Relaxed structures: MgTl2HfTe4

The Mg and Hf atoms of MgTl2HfTe4 were arranged in different patterns on the sites that they share. All patterns used one cell of 16 atoms with 4 of these sites, and the atoms and the lattice relaxed.

MgTl2HfTe4 (I-42m), relaxed in r2SCAN (VASP):
{"group": "I-42m", "cell": {"a": 8.756, "c": 7.142}, "sites": [["Hf", "2b", 0, 0, 0.5], ["Mg", "2a", 0, 0, 0], ["Te", "8i", 0.1728, 0.1728, 0.7385], ["Tl", "4c", 0, 0.5, 0]]}

MgTl2HfTe4 (I-42m), relaxed in PBEsol (VASP):
{"group": "I-42m", "cell": {"a": 8.481, "c": 7.037}, "sites": [["Hf", "2b", 0, 0, 0.5], ["Mg", "2a", 0, 0, 0], ["Te", "8i", 0.1798, 0.1798, 0.7381], ["Tl", "4c", 0, 0.5, 0]]}

MgTl2HfTe4 (I-42m), relaxed in TM (VASP):
{"group": "I-42m", "cell": {"a": 8.514, "c": 7.05}, "sites": [["Hf", "2b", 0, 0, 0.5], ["Mg", "2a", 0, 0, 0], ["Te", "8i", 0.1786, 0.1786, 0.7397], ["Tl", "4c", 0, 0.5, 0]]}

MgTl2HfTe4 (I-42m), relaxed in vdW-DF2 (SIESTA):
{"group": "I-42m", "cell": {"a": 9.144, "c": 7.387}, "sites": [["Hf", "2b", 0, 0, 0.5], ["Mg", "2a", 0, 0, 0], ["Te", "8i", 0.1684, 0.1684, 0.7369], ["Tl", "4c", 0, 0.5, 0]]}

MgTl2HfTe4 (P4/nbm), relaxed in PBEsol (VASP):
{"group": "P4/nbm", "origin": 2, "cell": {"a": 8.463, "c": 7.028}, "sites": [["Hf", "2d", 0.25, 0.75, 0.5], ["Mg", "2c", 0.25, 0.75, 0], ["Te", "8m", 0.0704, 0.5704, 0.2577], ["Tl", "2a", 0.25, 0.25, 0], ["Tl", "2b", 0.25, 0.25, 0.5]]}

MgTl2HfTe4 (P4/nbm), relaxed in TM (VASP):
{"group": "P4/nbm", "origin": 2, "cell": {"a": 8.498, "c": 7.04}, "sites": [["Hf", "2d", 0.25, 0.75, 0.5], ["Mg", "2c", 0.25, 0.75, 0], ["Te", "8m", 0.0715, 0.5715, 0.2566], ["Tl", "2a", 0.25, 0.25, 0], ["Tl", "2b", 0.25, 0.25, 0.5]]}

MgTl2HfTe4 (P4/nbm), relaxed in vdW-DF2 (SIESTA):
{"group": "P4/nbm", "origin": 2, "cell": {"a": 9.148, "c": 7.366}, "sites": [["Hf", "2d", 0.25, 0.75, 0.5], ["Mg", "2c", 0.25, 0.75, 0], ["Te", "8m", 0.0822, 0.5822, 0.2591], ["Tl", "2a", 0.25, 0.25, 0], ["Tl", "2b", 0.25, 0.25, 0.5]]}

MgTl2HfTe4 (P42/mcm), unstable to distortion according to a learned potential, relaxed in PBEsol (VASP):
{"group": "P4_2/mcm", "cell": {"a": 8.166, "c": 7.228}, "sites": [["Hf", "2d", 0.5, 0.5, 0.25], ["Mg", "2b", 0, 0, 0.25], ["Te", "4i", 0.191, 0.191, 0], ["Te", "4j", 0.3177, 0.3177, 0.5], ["Tl", "4e", 0, 0.5, 0.25]]}

MgTl2HfTe4 (P42/mcm), unstable to distortion according to a learned potential, relaxed in TM (VASP):
{"group": "P4_2/mcm", "cell": {"a": 8.214, "c": 7.22}, "sites": [["Hf", "2d", 0.5, 0.5, 0.25], ["Mg", "2b", 0, 0, 0.25], ["Te", "4i", 0.1888, 0.1888, 0], ["Te", "4j", 0.3183, 0.3183, 0.5], ["Tl", "4e", 0, 0.5, 0.25]]}

MgTl2HfTe4 (P42/mcm), unstable to distortion according to a learned potential, relaxed in vdW-DF2 (SIESTA):
{"group": "P4_2/mcm", "cell": {"a": 8.923, "c": 7.564}, "sites": [["Hf", "2d", 0.5, 0.5, 0.25], ["Mg", "2b", 0, 0, 0.25], ["Te", "4i", 0.1767, 0.1767, 0], ["Te", "4j", 0.333, 0.333, 0.5], ["Tl", "4e", 0, 0.5, 0.25]]}
